Relaxed crystal structures

K3GdAs2S8 (C2/c), relaxed in r2SCAN+rVV10:
{"group": "C2/c", "cell": {"a": 10.343, "b": 18.551, "c": 8.746, "beta": 116.52}, "sites": [["K", "4a", 0, 0, 0], ["K", "4e", 0, 0.236, 0.25], ["K", "4e", 0, 0.4951, 0.25], ["Gd", "4e", 0, 0.7436, 0.25], ["As", "8f", 0.2192, 0.3781, 0.1034], ["S", "8f", 0.0122, 0.3568, 0.5186], ["S", "8f", 0.182, 0.1759, 0.65], ["S", "8f", 0.2001, 0.172, 0.0626], ["S", "8f", 0.246, 0.0085, 0.8726]]}

K3AsS3 (P213), relaxed in r2SCAN+rVV10:
{"group": "P2_13", "cell": {"a": 9.295}, "sites": [["As", "4a", 0.2748, 0.2748, 0.2748], ["K", "4a", 0.0617, 0.0617, 0.0617], ["K", "4a", 0.5646, 0.5646, 0.5646], ["K", "4a", 0.8245, 0.8245, 0.8245], ["S", "12b", 0.0426, 0.2567, 0.3469]]}

Rb5KS3 (Pnma), relaxed in r2SCAN+rVV10:
{"group": "Pnma", "cell": {"a": 8.136, "b": 15.117, "c": 9.734}, "sites": [["K", "4c", 0.149, 0.25, 0.5739], ["Rb", "8d", 0.1511, 0.5834, 0.5758], ["Rb", "4c", 0.0286, 0.25, 0.1733], ["Rb", "8d", 0.0202, 0.5858, 0.1801], ["S", "4c", 0.7611, 0.25, 0.6195], ["S", "8d", 0.749, 0.5876, 0.6045]]}

KTl5S3 (P31m), relaxed in r2SCAN+rVV10:
{"group": "P31m", "cell": {"a": 7.231, "c": 6.016}, "sites": [["K", "1a", 0, 0, 0], ["Tl", "2b", "1/3", "2/3", 0.0018], ["Tl", "3c", 0.326, 0, 0.4541], ["S", "3c", 0.6453, 0, 0.7173]]}

KTl5S3 (Cm), relaxed in r2SCAN+rVV10:
{"group": "Cm", "cell": {"a": 7.001, "b": 12.607, "c": 5.996, "beta": 87.76}, "sites": [["K", "2a", 0, 0, 0], ["Tl", "2a", 0.3495, 0, 0.4432], ["Tl", "4b", 0.0674, 0.3547, -0.0219], ["Tl", "4b", 0.4157, 0.3117, 0.4375], ["S", "2a", 0.7215, 0, 0.5997], ["S", "4b", 0.2264, 0.1742, 0.7489]]}

KTl5S3 (Cm), relaxed in r2SCAN:
{"group": "Cm", "cell": {"a": 7.122, "b": 12.685, "c": 6.195, "beta": 88.37}, "sites": [["K", "2a", 0, 0, 0], ["Tl", "2a", 0.3443, 0, 0.4559], ["Tl", "4b", 0.054, 0.3513, -0.0216], ["Tl", "4b", 0.3995, 0.3168, 0.4528], ["S", "2a", 0.7047, 0, 0.6298], ["S", "4b", 0.2166, 0.1747, 0.7476]]}

KTl4CuS3 (Cm), relaxed in r2SCAN+rVV10:
{"group": "Cm", "cell": {"a": 7.164, "b": 12.046, "c": 6.007, "beta": 89.67}, "sites": [["K", "2a", 0, 0, 0.03], ["Cu", "2a", 0.3816, 0, 0.6799], ["Tl", "4b", 0.0643, 0.3457, 1.0158], ["Tl", "4b", 0.3979, 0.3145, 0.4651], ["S", "2a", 0.6937, 0, 0.6464], ["S", "4b", 0.2266, 0.1611, 0.7493]]}

KTl4AgS3 (Cm), relaxed in r2SCAN+rVV10:
{"group": "Cm", "cell": {"a": 7.174, "b": 12.641, "c": 5.7, "beta": 87.37}, "sites": [["K", "2a", 0, 0, 0.03], ["Ag", "2a", 0.3945, 0, 0.6149], ["Tl", "4b", 0.0725, 0.3543, 1.0036], ["Tl", "4b", 0.4209, 0.3055, 0.4462], ["S", "2a", 0.7418, 0, 0.5891], ["S", "4b", 0.2249, 0.1682, 0.7572]]}

KTl5S3 (R3), relaxed in r2SCAN+rVV10:
{"group": "R3", "cell": {"a": 7.189, "c": 18.491}, "sites": [["K", "3a", 0, 0, 0], ["Tl", "3a", 0, 0, 0.3207], ["Tl", "3a", 0, 0, 0.6558], ["Tl", "9b", 0.0098, 0.6722, 0.4786], ["S", "9b", 0.0004, 0.3299, 0.5645]]}

KTl5S3 (C2/m), relaxed in r2SCAN+rVV10:
{"group": "C2/m", "cell": {"a": 7.122, "b": 12.557, "c": 12.499, "beta": 85.45}, "sites": [["K", "4i", 0.7758, 0, 0.8833], ["Tl", "8j", 0.7916, 0.3391, 0.8746], ["Tl", "4i", 0.1343, 0, 0.6165], ["Tl", "8j", 0.1628, 0.3346, 0.6087], ["S", "4i", 0.4647, 0, 0.7303], ["S", "8j", -0.0263, 0.179, 0.7503]]}

KTl5S3 (Pnma), relaxed in r2SCAN+rVV10:
{"group": "Pnma", "cell": {"a": 6.849, "b": 13.032, "c": 11.888}, "sites": [["Tl", "4c", 0.0493, 0.25, 0.6263], ["Tl", "8d", 0.0475, 0.5572, 0.6608], ["K", "4c", -0.1601, 0.25, 0.149], ["Tl", "8d", -0.1248, 0.606, 0.1047], ["S", "4c", 0.7826, 0.25, 0.4202], ["S", "8d", 0.7529, 0.5766, 0.482]]}
